Relaxed structures: Sc4Co3Ga

Superlattices of Sc4Co3Ga and Zr4Co3Ga were built with (001) interfaces. Each has n planes of Sc and then n of Zr, and n was varied. Indices refer to the conventional cell of the ordered crystal (P4/mmm). Each stands free: its atoms and lattice relaxed, so the two kinds of layer share one in-plane lattice. The two pure crystals are given unstrained, in the same structure.

Sc4Co3Ga (P4/mmm), spin-polarized, relaxed in SOGGA11 (VASP):
{"group": "P4/mmm", "cell": {"a": 3.22, "c": 13.234}, "sites": [["Co", "1c", 0.5, 0.5, 0], ["Co", "2h", 0.5, 0.5, 0.2427], ["Ga", "1d", 0.5, 0.5, 0.5], ["Sc", "2g", 0, 0, 0.1196], ["Sc", "2g", 0, 0, 0.3565]]}

Zr2Sc2Co3Ga (P4mm), 2 + 2 superlattice, spin-polarized, relaxed in SOGGA11 (VASP):
{"group": "P4mm", "cell": {"a": 3.214, "c": 13.379}, "sites": [["Co", "1b", 0.5, 0.5, 0.0063], ["Co", "1b", 0.5, 0.5, 0.2363], ["Co", "1b", 0.5, 0.5, 0.7569], ["Ga", "1b", 0.5, 0.5, 0.5011], ["Sc", "1a", 0, 0, 0.644], ["Sc", "1a", 0, 0, 0.8774], ["Zr", "1a", 0, 0, 0.117], ["Zr", "1a", 0, 0, 0.361]]}

Zr4Co3Ga (P4/mmm), spin-polarized, relaxed in SOGGA11 (VASP):
{"group": "P4/mmm", "cell": {"a": 3.151, "c": 13.92}, "sites": [["Co", "1c", 0.5, 0.5, 0], ["Co", "2h", 0.5, 0.5, 0.2279], ["Ga", "1d", 0.5, 0.5, 0.5], ["Zr", "2g", 0, 0, 0.1176], ["Zr", "2g", 0, 0, 0.3552]]}
